Relaxed point defects in Sr4Sb2O (I4/mmm)

Each is one defect in a periodic cell, named by the atoms that it adds and removes. Nearby atoms may have rearranged, and its site needn't be the most stable one. Unless it was free, the lattice is the bulk crystal's, which may come from another functional.

One interstitial Sb atom (O8Sb17Sr32, charge +2, atomic moments summing to 0.4 μB), relaxed in r2SCAN:
57
Lattice="-9.9609 0 0 0 -9.9609 0 -4.9805 -4.9805 17.2998" pbc="T T T"
Sr -4.953 -7.475 -0.001
Sr -2.437 -4.983 0.085
O -9.937 -9.965 0.185
O -4.925 -9.962 0.168
O -9.869 -4.985 0.157
O -4.946 -4.98 0.159
Sb -7.399 -7.537 2.341
Sb -7.4 -2.422 2.344
Sb -2.46 -7.538 2.406
Sb -2.46 -2.438 2.404
Sr -9.379 -4.985 2.7
Sr -5.249 -4.973 2.839
Sr -9.862 -9.965 2.87
Sr -5.031 -9.961 2.865
Sb -2.217 -4.986 3.931
Sr -7.494 -7.519 5.761
Sr -7.493 -2.434 5.764
Sr -2.602 -7.682 5.871
Sr -2.603 -2.276 5.867
Sb -10.007 -9.955 6.24
Sb -10.024 -4.971 6.157
Sb -5.055 -9.957 6.254
Sb -5.119 -4.977 6.256
O -7.534 -7.461 8.466
O -2.546 -7.481 8.481
O -7.534 -2.492 8.463
O -2.548 -2.474 8.482
Sr -10.007 -12.43 8.596
Sr -7.524 -9.958 8.607
Sr -10.007 -7.484 8.595
Sr -5.049 -7.463 8.618
Sr -7.517 -4.977 8.625
Sr -2.559 -4.977 8.553
Sr -5.05 -2.491 8.62
Sr -2.545 -9.959 8.704
Sb -9.989 -9.959 11
Sb -5.039 -9.961 11.007
Sb -10.008 -4.978 10.964
Sb -5.024 -4.981 10.993
Sr -12.482 -12.47 11.559
Sr -7.503 -12.45 11.58
Sr -7.501 -7.471 11.577
Sr -12.481 -7.45 11.559
Sr -9.895 -9.961 14.29
Sr -4.99 -9.962 14.295
Sr -9.951 -4.98 14.274
Sr -4.962 -4.983 14.278
Sb -12.416 -12.471 14.884
Sb -7.438 -12.442 14.935
Sb -12.418 -7.458 14.884
Sb -7.439 -7.478 14.935
Sr -12.38 -9.964 17.127
Sr -14.882 -12.466 17.288
Sr -14.883 -7.463 17.291
Sr -9.934 -7.468 17.294
Sr -12.409 -4.982 17.278
Sr -7.435 -4.982 17.256

One interstitial Sb atom (O8Sb17Sr32, charge -2, atomic moments summing to 0.2 μB), loosely relaxed in r2SCAN:
57
Lattice="-9.9609 0 0 0 -9.9609 0 -4.9805 -4.9805 17.2998" pbc="T T T"
O -9.936 -9.961 0.089
O -4.932 -9.963 0.063
Sb -2.439 -7.414 2.188
Sb -2.441 -2.551 2.193
Sb -7.448 -7.451 2.266
Sb -7.449 -2.517 2.265
Sr -10.033 -9.952 2.71
Sr -4.818 -9.968 2.783
Sr -9.99 -4.992 3.025
Sr -4.901 -4.976 3.113
Sr -2.288 -7.857 5.391
Sr -2.29 -2.104 5.404
Sr -7.62 -7.716 5.508
Sr -7.623 -2.245 5.495
Sb -3.385 -4.986 6.004
Sb -6.243 -4.98 6.075
Sb -4.974 -9.963 6.225
Sb -9.898 -9.96 6.334
Sb -9.864 -4.96 6.311
Sr -4.92 -7.242 8.395
Sr -4.924 -2.718 8.393
Sr -9.921 -12.38 8.715
Sr -9.923 -7.539 8.715
Sr -7.304 -9.961 8.766
Sr -2.567 -9.962 8.774
Sr -12.224 -4.98 8.889
Sr -7.596 -4.98 8.861
O -12.401 -12.419 9.04
O -7.43 -12.422 9.004
O -12.401 -7.505 9.036
O -7.432 -7.499 9.002
Sb -9.917 -9.96 11.043
Sb -4.932 -4.982 10.976
Sb -4.933 -9.962 11.055
Sb -9.911 -4.979 11.131
Sr -12.47 -12.409 11.523
Sr -7.359 -12.409 11.503
Sr -12.47 -7.516 11.521
Sr -7.36 -7.509 11.504
Sr -4.93 -4.98 14.248
Sr -9.942 -4.98 14.342
Sr -9.939 -9.963 14.368
Sr -4.926 -9.961 14.377
Sb -7.43 -7.427 14.849
Sb -12.418 -12.502 14.885
Sb -7.43 -12.494 14.852
Sb -12.417 -7.42 14.887
O -9.933 -9.964 16.933
O -4.934 -9.96 16.958
Sr -14.906 -12.437 17.212
Sr -9.924 -12.434 17.234
Sr -12.413 -9.965 17.22
Sr -7.436 -9.962 17.158
Sr -14.909 -7.483 17.205
Sr -9.921 -7.492 17.233
Sr -7.432 -4.98 17.19
Sr -12.417 -4.978 17.283

One interstitial Sb atom (O8Sb17Sr32, charge -4, atomic moments summing to 0.2 μB), relaxed in r2SCAN:
57
Lattice="-9.9609 0 0 0 -9.9609 0 -4.9805 -4.9805 17.2998" pbc="T T T"
Sr -4.775 -2.513 0.249
Sr -0.261 -2.515 0.21
Sb -7.532 -7.497 2.123
Sb -2.459 -7.488 2.243
Sb -7.488 -2.517 2.301
Sb -2.528 -3.943 2.54
Sb -2.523 -1.055 2.555
Sr -9.619 -9.801 3.175
Sr -5.333 -9.691 3.235
Sr -5.311 -5.331 3.241
Sr -9.637 -5.194 3.171
Sr -2.669 -7.523 5.508
Sr -2.532 -2.518 5.483
Sr -7.46 -2.526 5.638
Sr -7.379 -7.506 5.666
Sb -10.011 -9.988 6.38
Sb -4.973 -10.044 6.447
Sb -10.019 -5.022 6.381
Sb -4.965 -4.962 6.449
Sr -9.992 -7.506 8.644
Sr -7.488 -9.997 8.667
Sr -2.516 -10.004 8.715
Sr -4.99 -7.511 8.71
Sr -7.489 -5.016 8.67
Sr -2.516 -5.015 8.71
Sr -9.996 -2.529 8.674
Sr -4.984 -2.526 8.733
O -7.5 -12.487 8.885
O -7.489 -7.504 8.871
O -12.461 -12.488 9.015
O -12.472 -7.51 8.971
Sb -9.963 -9.989 11.033
Sb -9.961 -5.024 11.036
Sb -5.024 -9.985 11.051
Sb -5.02 -5.025 11.054
Sr -12.456 -12.489 11.537
Sr -7.503 -12.491 11.489
Sr -12.457 -7.508 11.52
Sr -7.503 -7.51 11.533
Sr -10.015 -9.912 14.37
Sr -4.968 -9.906 14.369
Sr -10.018 -5.085 14.372
Sr -4.971 -5.086 14.363
Sb -7.5 -12.476 14.715
Sb -12.467 -12.477 14.808
Sb -12.471 -7.496 14.812
Sb -7.501 -7.494 14.88
O -10.007 -9.988 16.832
O -4.98 -9.975 16.829
O -10.009 -5.003 16.835
O -4.983 -5.014 16.823
Sr -7.496 -14.779 17
Sr -7.496 -10.175 16.995
Sr -4.942 -12.476 17.133
Sr -12.471 -9.868 17.111
Sr -12.476 -5.116 17.105
Sr -10.056 -12.476 17.154

One interstitial Sr atom (O8Sb16Sr33, charge +2), relaxed in r2SCAN:
57
Lattice="-9.9609 0 0 0 -9.9609 0 -4.9805 -4.9805 17.2998" pbc="T T T"
Sr -2.49 -4.983 0.042
O -9.922 -4.984 0.129
O -5.019 -4.982 0.155
Sb -7.474 -7.566 2.323
Sb -7.478 -2.398 2.322
Sb -2.481 -7.54 2.406
Sb -2.484 -2.419 2.404
Sr -9.538 -4.985 2.662
Sr -5.41 -4.983 2.671
Sr -9.922 -9.957 3.01
Sr -5.014 -9.967 2.973
Sr -2.491 -4.978 4.258
Sr -7.474 -7.495 5.776
Sr -7.464 -2.463 5.775
Sr -2.489 -7.848 5.948
Sr -2.497 -2.105 5.947
Sb -9.947 -4.979 6.169
Sb -4.988 -4.976 6.168
Sb -9.923 -9.961 6.302
Sb -5.021 -9.954 6.286
O -7.469 -7.458 8.386
O -7.469 -2.498 8.383
O -2.487 -7.5 8.473
O -2.491 -2.456 8.468
Sr -7.468 -9.959 8.629
Sr -9.94 -7.461 8.631
Sr -4.998 -7.463 8.626
Sr -7.468 -4.977 8.582
Sr -2.491 -4.978 8.557
Sr -9.941 -2.495 8.625
Sr -4.999 -2.491 8.629
Sr -12.449 -9.959 8.832
Sb -9.925 -9.961 11.003
Sb -5.012 -9.959 11.008
Sb -9.951 -4.978 10.984
Sb -4.985 -4.978 10.981
Sr -12.45 -12.513 11.62
Sr -12.449 -7.406 11.617
Sr -7.469 -12.476 11.654
Sr -7.465 -7.445 11.651
Sr -9.923 -9.961 14.28
Sr -5.021 -9.962 14.29
Sr -9.95 -4.982 14.411
Sr -4.992 -4.984 14.414
Sb -12.444 -12.436 14.869
Sb -7.476 -12.404 14.927
Sb -12.447 -7.49 14.869
Sb -7.477 -7.518 14.926
O -4.987 -4.982 17.006
Sr -12.449 -9.962 17.063
O -9.952 -4.982 17.071
Sr -4.979 -12.472 17.244
Sr -4.981 -7.453 17.247
Sr -12.452 -4.982 17.203
Sr -7.467 -4.981 17.248
Sr -9.959 -12.469 17.255
Sr -9.959 -7.456 17.254

One interstitial Sr atom (O8Sb16Sr33, charge +1, atomic moments summing to 0.3 μB), relaxed in r2SCAN:
57
Lattice="-9.9609 0 0 0 -9.9609 0 -4.9805 -4.9805 17.2998" pbc="T T T"
O -9.92 -4.98 0.13
O -5.021 -4.98 0.144
Sr -2.491 -4.977 0.098
Sb -7.473 -7.571 2.316
Sb -7.474 -2.39 2.317
Sb -2.487 -7.566 2.403
Sb -2.492 -2.396 2.403
Sr -9.551 -4.99 2.699
Sr -5.393 -4.972 2.703
Sr -9.952 -9.957 3.015
Sr -4.986 -9.965 3.011
Sr -2.492 -4.981 4.253
Sr -7.476 -7.474 5.754
Sr -7.466 -2.484 5.754
Sr -2.478 -7.837 5.904
Sr -2.498 -2.121 5.903
Sb -9.934 -4.981 6.172
Sb -5.009 -4.977 6.172
Sb -9.917 -9.961 6.304
Sb -5.022 -9.956 6.3
O -7.469 -7.459 8.421
O -7.468 -2.501 8.422
O -2.487 -7.503 8.488
Sr -2.488 -4.98 8.518
O -2.489 -2.458 8.488
Sr -7.468 -9.961 8.632
Sr -9.943 -7.46 8.632
Sr -4.994 -7.459 8.624
Sr -7.468 -4.98 8.58
Sr -9.943 -2.5 8.625
Sr -4.994 -2.5 8.631
Sr -12.448 -9.961 8.814
Sb -9.931 -9.962 11.006
Sb -5.004 -9.961 11.006
Sb -9.953 -4.98 10.988
Sb -4.985 -4.98 10.988
Sr -12.447 -12.519 11.584
Sr -7.469 -12.478 11.614
Sr -12.447 -7.402 11.585
Sr -7.463 -7.442 11.613
Sr -9.914 -9.96 14.295
Sr -5.029 -9.96 14.302
Sr -9.946 -4.979 14.42
Sr -4.996 -4.981 14.421
Sb -12.449 -12.425 14.872
Sb -7.472 -12.398 14.92
Sb -12.451 -7.495 14.872
Sb -7.473 -7.524 14.92
O -9.952 -4.98 17.013
O -4.989 -4.981 17.003
Sr -12.449 -9.961 17.093
Sr -12.451 -4.981 17.206
Sr -9.954 -12.465 17.264
Sr -4.986 -12.465 17.256
Sr -9.956 -7.456 17.26
Sr -4.986 -7.456 17.261
Sr -7.47 -4.98 17.251

O in place of one Sb atom (O9Sb15Sr32, charge +1), relaxed in r2SCAN:
56
Lattice="-9.9609 0 0 0 -9.9609 0 -4.9805 -4.9805 17.2998" pbc="T T T"
Sr -7.465 -9.961 0.012
O -4.982 -9.96 0.02
Sr -2.499 -9.961 0.007
Sr -9.961 -7.463 0.016
Sr -4.982 -7.479 0.036
Sr -7.48 -4.981 0.039
Sr -2.482 -4.98 0.036
Sr -9.962 -2.499 0.01
Sr -4.982 -2.481 0.033
O -9.962 -4.981 0.086
O -4.981 -4.98 0.127
O -9.963 -9.962 0.237
Sb -7.481 -7.489 2.404
Sb -2.477 -7.487 2.399
Sb -7.482 -2.468 2.401
Sb -2.48 -2.472 2.403
Sr -9.958 -9.96 2.723
Sr -4.981 -4.981 2.836
Sr -4.981 -9.959 2.903
Sr -9.959 -4.981 2.889
Sr -7.307 -7.303 5.74
Sr -2.66 -7.294 5.728
Sr -7.298 -2.663 5.728
Sr -2.659 -2.662 5.742
Sb -4.978 -9.962 6.2
Sb -9.96 -4.978 6.194
Sb -4.974 -4.974 6.246
O -9.958 -9.958 7.599
O -7.468 -7.471 8.271
O -2.489 -7.469 8.273
O -7.467 -2.491 8.275
O -2.487 -2.49 8.273
Sr -9.958 -12.29 8.481
Sr -12.29 -9.96 8.482
Sr -7.628 -9.961 8.483
Sr -9.959 -7.628 8.481
Sr -4.979 -12.391 8.632
Sr -4.977 -7.531 8.634
Sr -12.386 -4.981 8.63
Sr -7.53 -4.979 8.632
Sb -4.976 -9.96 10.998
Sb -9.958 -4.981 11.007
Sb -4.974 -4.979 10.977
Sb -9.96 -9.962 11.136
Sr -12.406 -12.412 11.654
Sr -7.51 -12.413 11.652
Sr -12.406 -7.51 11.655
Sr -7.512 -7.512 11.653
Sr -4.983 -4.98 14.279
Sr -9.963 -9.96 14.437
Sr -4.982 -9.961 14.363
Sr -9.963 -4.981 14.386
Sb -12.467 -12.457 14.951
Sb -7.461 -12.456 14.954
Sb -12.467 -7.465 14.95
Sb -7.461 -7.465 14.954

O in place of one Sr atom (O9Sb16Sr31, charge -2), loosely relaxed in r2SCAN:
56
Lattice="-9.9609 0 0 0 -9.9609 0 -4.9805 -4.9805 17.2998" pbc="T T T"
O -0.031 -4.911 0.049
Sr -9.969 -2.492 0.095
O -10.002 -0.085 0.205
Sb -7.436 -2.511 2.289
Sb -2.569 -2.535 2.293
Sb -7.165 -7.483 2.39
Sb -2.994 -7.483 2.441
Sr -10.015 -9.567 2.714
Sr -9.976 -5.36 2.7
Sr -5.037 -10.122 2.909
Sr -5.05 -4.838 2.969
O -1.082 -7.434 3.314
Sr -2.235 -7.457 5.568
Sr -7.493 -2.483 5.559
Sr -2.379 -2.492 5.552
Sr -7.378 -7.479 5.741
Sb -9.882 -10.022 6.201
Sb -4.913 -10.028 6.234
Sb -9.875 -4.914 6.201
Sb -4.916 -4.906 6.264
O -12.37 -7.468 8.415
O -7.391 -7.471 8.358
Sr -4.887 -7.471 8.522
Sr -7.398 -9.961 8.593
Sr -12.386 -9.95 8.563
Sr -9.896 -7.469 8.561
Sr -12.383 -4.989 8.57
Sr -7.403 -4.981 8.598
Sr -9.899 -2.489 8.619
Sr -4.918 -2.485 8.619
O -12.384 -12.451 8.808
O -7.413 -12.451 8.827
Sb -9.902 -9.901 10.972
Sb -4.917 -9.911 11.002
Sb -9.904 -5.043 10.976
Sb -4.919 -5.031 10.987
Sr -12.381 -12.448 11.452
Sr -7.44 -12.445 11.467
Sr -12.427 -7.475 11.635
Sr -7.39 -7.478 11.651
Sr -9.977 -9.946 14.381
Sr -9.974 -4.998 14.398
Sr -4.984 -4.85 14.367
Sr -4.982 -10.105 14.47
Sb -12.427 -12.462 14.744
Sb -7.508 -12.461 14.762
Sb -12.538 -7.456 14.896
Sb -7.417 -7.466 14.894
O -9.983 -9.975 16.928
O -9.978 -4.975 16.989
Sr -9.989 -12.459 17.076
Sr -7.404 -14.815 17.207
Sr -12.563 -10.139 17.239
Sr -7.418 -10.092 17.204
Sr -10.002 -7.473 17.182
Sr -12.59 -14.763 17.252

O in place of one Sr atom (O9Sb16Sr31, charge -4), loosely relaxed in r2SCAN:
56
Lattice="-9.9609 0 0 0 -9.9609 0 -4.9805 -4.9805 17.2998" pbc="T T T"
Sr -9.925 -7.454 0.051
Sr -2.508 -4.96 0.065
Sr -7.526 -0.059 0.1
Sr -0.57 -2.108 0.635
O -2.888 -1.36 1.013
Sb -2.57 -7.505 2.212
Sb -7.427 -7.378 2.274
Sb -7.301 -2.519 2.359
Sr -4.038 -10.489 2.888
Sr -9.748 -5.076 2.938
Sr -5.1 -5.117 3.038
Sb -2.448 -3.476 3.079
Sr -2.375 -7.243 5.422
Sr -7.454 -7.652 5.51
Sr -7.479 -2.352 5.582
Sr -2.321 -2.551 5.992
Sb -4.909 -9.948 6.293
Sb -9.896 -9.926 6.372
Sb -9.802 -5.031 6.364
Sb -4.989 -5.041 6.386
O -12.392 -12.454 8.683
Sr -9.879 -12.437 8.738
Sr -4.939 -12.445 8.679
Sr -12.388 -9.922 8.658
Sr -7.416 -9.945 8.734
Sr -9.901 -7.477 8.713
Sr -4.928 -7.481 8.7
Sr -12.401 -5.003 8.749
Sr -7.405 -4.994 8.72
O -7.407 -12.436 8.903
O -12.399 -7.459 8.973
O -7.412 -7.481 9.007
Sb -9.935 -9.966 11.074
Sb -4.909 -9.968 11.072
Sb -9.924 -4.946 11.057
Sb -4.91 -4.95 11.071
Sr -12.437 -12.383 11.627
Sr -7.396 -12.43 11.554
Sr -12.412 -7.496 11.568
Sr -7.42 -7.454 11.564
Sr -10.136 -4.909 14.382
Sr -9.937 -9.834 14.458
Sr -4.892 -5.017 14.466
Sr -5.016 -9.752 14.579
Sb -7.472 -12.196 14.789
Sb -7.449 -7.403 14.824
Sb -12.526 -12.323 14.882
Sb -12.443 -7.384 14.857
O -10.103 -4.842 16.791
Sr -7.544 -14.61 16.88
O -4.998 -4.892 16.904
O -9.967 -9.876 16.989
Sr -10.089 -12.377 17.234
O -5.013 -9.872 17.244
Sr -12.489 -9.706 17.239
Sr -9.75 -7.329 17.269

O in place of one Sr atom (O9Sb16Sr31, charge -3, atomic moments summing to 0.5 μB), relaxed in r2SCAN:
56
Lattice="-9.9609 0 0 0 -9.9609 0 -4.9805 -4.9805 17.2998" pbc="T T T"
Sr -9.963 -2.491 0.014
Sb -2.846 -7.476 2.283
Sb -7.446 -2.496 2.306
Sb -2.525 -2.503 2.274
Sb -7.225 -7.474 2.358
Sr -5.003 -10.017 2.82
Sr -9.996 -9.514 2.835
Sr -5.01 -4.929 2.849
Sr -9.979 -5.422 2.852
O -10.632 -7.467 3.74
Sr -2.23 -7.467 5.461
Sr -2.407 -2.488 5.54
Sr -7.489 -2.487 5.57
Sr -7.52 -7.479 5.703
Sb -4.918 -10.013 6.207
Sb -4.915 -4.93 6.213
Sb -9.916 -10.058 6.273
Sb -9.913 -4.888 6.273
O -7.429 -7.474 8.336
Sr -4.925 -7.474 8.528
Sr -12.409 -9.96 8.62
Sr -7.422 -9.963 8.601
Sr -9.92 -7.475 8.633
Sr -12.411 -4.985 8.622
Sr -7.419 -4.985 8.599
Sr -4.938 -2.493 8.625
Sr -9.919 -12.453 8.668
O -7.424 -12.453 8.78
O -12.405 -7.472 8.787
O -12.414 -12.453 8.874
Sb -9.894 -9.923 10.986
Sb -4.968 -9.931 10.982
Sb -9.892 -5.028 10.986
Sb -4.972 -5.015 10.988
Sr -12.419 -12.457 11.476
Sr -7.435 -12.454 11.488
Sr -12.459 -7.472 11.515
Sr -7.391 -7.474 11.669
Sr -9.988 -9.93 14.395
Sr -9.982 -5.01 14.397
Sr -4.974 -10.086 14.51
Sr -4.98 -4.857 14.519
Sb -7.545 -12.453 14.73
Sb -12.407 -12.448 14.743
Sb -12.476 -7.464 14.842
Sb -7.469 -7.472 14.882
O -9.985 -9.968 17.001
O -4.994 -9.851 17.016
O -4.997 -5.087 17.05
O -9.98 -4.975 17.028
Sr -10.005 -12.45 17.065
Sr -12.58 -14.772 17.216
Sr -7.384 -14.785 17.183
Sr -12.582 -10.134 17.207
Sr -7.378 -10.121 17.18
Sr -9.99 -7.473 17.173

Sb in place of one O atom (O7Sb17Sr32, charge -1), loosely relaxed in r2SCAN:
56
Lattice="-9.9609 0 0 0 -9.9609 0 -4.9805 -4.9805 17.2998" pbc="T T T"
O -4.98 -4.981 0.013
Sr -5.032 -7.415 0.14
Sr -4.927 -2.55 0.141
Sr -9.888 -7.143 0.208
Sr -0.072 -2.816 0.202
O -4.981 -9.961 0.563
Sb -2.492 -7.358 2.433
Sb -7.467 -2.608 2.433
Sb -7.454 -7.348 2.468
Sb -2.503 -2.615 2.469
Sr -4.976 -9.964 2.956
Sr -4.977 -4.983 2.999
Sr -9.956 -9.97 3.073
Sr -9.956 -4.982 3.219
Sr -7.45 -7.473 5.774
Sr -2.511 -7.474 5.75
Sr -7.446 -2.494 5.762
Sr -2.514 -2.493 5.78
Sb -9.96 -9.959 6.326
Sb -4.978 -9.962 6.299
Sb -4.979 -4.985 6.317
Sb -9.961 -4.986 6.372
Sr -7.468 -9.965 8.634
Sr -2.489 -9.965 8.636
Sr -9.959 -7.483 8.639
O -7.465 -7.478 8.614
Sr -4.978 -7.476 8.649
O -2.492 -7.479 8.648
Sr -7.46 -4.985 8.649
Sr -2.497 -4.985 8.65
Sr -9.96 -2.485 8.634
O -7.465 -2.491 8.612
Sr -4.978 -2.493 8.648
O -2.492 -2.491 8.598
Sb -9.957 -4.981 10.929
Sb -9.957 -9.968 10.977
Sb -4.979 -9.968 10.993
Sb -4.979 -4.983 10.969
Sr -7.47 -12.431 11.542
Sr -12.447 -7.498 11.534
Sr -12.445 -12.433 11.564
Sr -7.465 -7.498 11.558
Sr -9.964 -4.982 14.089
Sr -4.981 -4.979 14.226
Sr -9.962 -9.961 14.302
Sr -4.98 -9.965 14.348
Sb -7.597 -12.439 14.837
Sb -12.329 -7.488 14.833
Sb -12.333 -12.446 14.863
Sb -7.588 -7.478 14.861
O -4.98 -9.96 16.74
Sr -7.801 -14.873 17.098
Sr -12.124 -5.057 17.104
Sr -7.53 -10.013 17.166
Sr -12.391 -9.912 17.167
Sb -4.982 -14.939 17.296

Sb in place of one Sr atom (O8Sb17Sr31, charge +1), loosely relaxed in r2SCAN:
56
Lattice="-9.9609 0 0 0 -9.9609 0 -4.9805 -4.9805 17.2998" pbc="T T T"
O -4.964 -0.01 0.009
Sr -7.497 -9.969 0.126
Sr -9.896 -7.527 0.062
Sr -4.967 -7.489 0.056
O -9.924 -4.989 0.105
Sr -7.43 -4.987 0.052
Sr -2.433 -4.986 0.065
Sr -4.964 -2.497 0.06
Sr -9.899 -2.447 0.074
O -4.883 -5 0.427
Sb -7.423 -7.462 2.435
Sb -7.407 -2.521 2.408
Sb -2.374 -7.616 2.485
Sb -2.388 -2.365 2.504
Sr -5.021 -9.981 2.949
Sr -9.836 -4.969 2.93
Sr -5.074 -4.971 2.934
Sb -10.414 -9.891 3.199
Sr -7.475 -2.496 5.734
Sr -7.471 -7.463 5.766
Sr -2.554 -7.425 5.821
Sr -2.551 -2.538 5.822
Sb -10.049 -9.954 6.106
Sb -9.988 -4.979 6.25
Sb -5 -9.966 6.257
Sb -4.989 -4.984 6.267
O -7.505 -7.483 8.416
O -7.507 -2.478 8.413
O -2.511 -7.474 8.478
O -2.51 -2.488 8.474
Sr -7.446 -9.963 8.622
Sr -2.564 -9.963 8.632
Sr -5.011 -7.46 8.631
Sr -9.982 -7.426 8.621
Sr -7.485 -4.979 8.604
Sr -2.521 -4.981 8.645
Sr -9.981 -2.536 8.62
Sr -5.012 -2.503 8.623
Sb -9.968 -9.962 10.911
Sb -5.013 -9.959 11.039
Sb -9.965 -4.98 11.041
Sb -5.007 -4.987 11.038
Sr -12.48 -12.471 11.618
Sr -12.479 -7.462 11.616
Sr -7.459 -7.446 11.649
Sr -7.459 -12.487 11.654
Sr -9.944 -9.969 14.249
Sr -4.952 -9.962 14.442
Sr -4.923 -4.989 14.431
Sr -9.991 -4.987 14.465
Sb -12.385 -12.408 14.955
Sb -7.485 -12.396 14.981
Sb -12.387 -7.525 14.952
Sb -7.482 -7.538 14.972
O -4.954 -4.989 16.858
Sr -7.42 -4.994 17.249

Sb in place of one Sr atom (O8Sb17Sr31, charge -1), relaxed in r2SCAN:
56
Lattice="-9.9609 0 0 0 -9.9609 0 -4.9805 -4.9805 17.2998" pbc="T T T"
Sr -7.549 -9.889 0.111
Sr -2.415 -9.894 0.108
Sr -9.963 -7.455 0.094
Sb -7.379 -7.292 2.337
Sb -2.585 -7.306 2.321
Sb -7.347 -2.53 2.36
Sb -2.633 -2.514 2.396
Sr -4.981 -9.839 2.881
Sr -4.973 -5.009 3.033
Sr -9.953 -4.913 2.983
Sb -9.967 -1.321 3.433
Sr -7.534 -7.532 5.581
Sr -2.436 -7.526 5.578
Sr -7.566 -2.52 5.742
Sr -2.416 -2.526 5.794
Sb -9.967 -9.936 6.337
Sb -4.997 -9.942 6.251
Sb -9.96 -5.063 6.32
Sb -4.995 -5.034 6.312
O -2.489 -2.507 8.544
Sr -4.984 -2.509 8.618
Sr -7.464 -9.975 8.684
Sr -2.505 -9.97 8.675
Sr -9.966 -7.473 8.747
Sr -4.985 -7.49 8.678
Sr -7.467 -5.008 8.679
Sr -2.5 -5.005 8.671
Sr -9.964 -2.517 8.707
O -7.478 -2.51 8.662
O -12.458 -7.488 8.899
O -7.472 -7.492 8.92
Sb -9.972 -10.005 11.04
Sb -4.975 -4.956 11.017
Sb -4.975 -10.01 11.051
Sb -9.968 -4.958 11.069
Sr -12.468 -12.462 11.646
Sr -7.459 -12.459 11.601
Sr -12.476 -7.465 11.56
Sr -7.447 -7.464 11.56
Sr -9.962 -9.913 14.418
Sr -4.985 -9.94 14.449
Sr -4.987 -4.899 14.419
Sr -9.96 -4.911 14.452
Sb -12.461 -12.413 14.93
Sb -7.467 -12.403 14.922
Sb -12.453 -7.398 14.913
Sb -7.48 -7.4 14.911
O -4.981 -4.912 16.863
O -9.962 -9.876 17.007
Sr -9.962 -12.377 17.241
Sr -12.446 -9.91 17.236
Sr -7.48 -9.908 17.247
O -4.984 -9.894 17.171
Sr -9.962 -7.394 17.193
Sr -4.979 -7.366 17.241
O -9.963 -14.871 17.29

Sb in place of one Sr atom (O8Sb17Sr31, charge -3), relaxed in r2SCAN:
56
Lattice="-9.9609 0 0 0 -9.9609 0 -4.9805 -4.9805 17.2998" pbc="T T T"
Sr -7.575 -9.969 0.135
Sr -2.459 -9.978 0.1
Sr -9.968 -7.582 0.142
Sr -9.977 -2.457 0.11
Sb -2.728 -7.336 2.215
Sb -7.326 -2.723 2.215
Sb -7.175 -7.194 2.251
Sb -2.582 -2.585 2.347
Sr -5.116 -9.9 2.875
Sr -9.896 -5.122 2.858
Sr -4.927 -4.931 3.056
Sb -9.05 -9.041 3.342
Sr -2.123 -7.696 5.323
Sr -7.704 -2.123 5.326
Sr -2.462 -2.458 5.602
Sr -7.515 -7.513 5.663
Sb -4.978 -9.981 6.26
Sb -9.984 -4.973 6.257
Sb -4.978 -4.972 6.322
Sb -10.07 -10.066 6.533
Sr -4.982 -7.487 8.633
Sr -7.488 -4.982 8.632
Sr -7.503 -9.994 8.745
Sr -9.997 -7.502 8.746
Sr -2.52 -5.023 8.666
Sr -5.025 -2.52 8.668
Sr -2.539 -9.988 8.773
O -7.49 -7.488 8.836
Sr -9.989 -2.539 8.769
O -12.496 -12.496 8.942
O -7.497 -12.475 9.006
O -12.477 -7.495 9.006
Sb -5.015 -5.015 11.019
Sb -9.982 -9.983 11.065
Sb -5.024 -9.978 11.077
Sb -9.977 -5.022 11.076
Sr -12.512 -12.514 11.545
Sr -7.462 -7.462 11.54
Sr -7.474 -12.505 11.561
Sr -12.504 -7.473 11.561
Sr -9.949 -9.951 14.372
Sr -5.004 -5.006 14.427
Sr -5.024 -10.004 14.459
Sr -10.003 -5.025 14.464
Sb -12.507 -12.501 14.887
Sb -7.449 -12.498 14.892
Sb -12.501 -7.456 14.894
Sb -7.466 -7.475 14.89
O -9.967 -9.968 16.837
O -5.015 -5.018 16.858
Sr -9.957 -12.447 17.108
Sr -12.446 -9.96 17.115
Sr -7.498 -9.969 17.215
O -4.995 -9.998 17.222
Sr -9.967 -7.502 17.21
O -9.994 -4.999 17.182

Sb in place of one Sr atom (O8Sb17Sr31, charge -5), loosely relaxed in r2SCAN:
56
Lattice="-9.9609 0 0 0 -9.9609 0 -4.9805 -4.9805 17.2998" pbc="T T T"
O -0.003 -4.985 0
Sr -7.599 -9.962 0.221
Sr -2.385 -9.962 0.196
Sr -9.963 -7.606 0.236
Sr -9.963 -2.372 0.213
Sb -7.22 -7.223 2.211
Sb -2.739 -7.242 2.199
Sb -7.232 -2.735 2.199
Sb -2.724 -2.718 2.205
Sr -5.002 -9.958 2.762
Sr -9.948 -4.99 2.754
Sr -4.972 -4.978 3.1
Sb -9.896 -9.936 3.349
Sr -2.059 -7.869 5.225
Sr -7.847 -2.085 5.245
Sr -2.065 -2.072 5.239
Sr -7.829 -7.835 5.277
Sb -4.96 -9.957 6.21
Sb -9.966 -4.971 6.207
Sb -5.008 -4.987 6.338
Sb -9.948 -9.952 6.868
Sr -4.981 -7.456 8.592
Sr -7.461 -4.98 8.599
Sr -2.51 -4.982 8.58
Sr -4.983 -2.506 8.587
Sr -9.962 -12.477 8.829
Sr -12.476 -9.962 8.83
Sr -7.441 -9.961 8.838
Sr -9.961 -7.442 8.837
O -12.472 -12.471 9.037
O -7.455 -12.467 9.046
O -12.47 -7.451 9.045
O -7.455 -7.453 9.042
Sb -4.981 -4.979 11.021
Sb -4.983 -9.966 11.124
Sb -9.967 -4.984 11.123
Sb -9.961 -9.967 11.157
Sr -12.493 -12.498 11.56
Sr -7.43 -12.494 11.566
Sr -12.495 -7.429 11.566
Sr -7.427 -7.432 11.566
Sr -9.966 -9.961 14.37
Sr -4.988 -4.983 14.412
Sr -4.987 -9.973 14.503
Sr -9.975 -4.984 14.506
Sb -12.497 -12.495 14.884
Sb -7.437 -12.493 14.89
Sb -12.502 -7.437 14.892
Sb -7.435 -7.438 14.882
O -9.961 -9.961 16.762
O -4.992 -4.982 16.783
Sr -9.971 -12.419 17.14
Sr -12.422 -9.969 17.145
Sr -7.504 -9.963 17.149
Sr -9.964 -7.507 17.144
O -9.971 -4.984 17.27
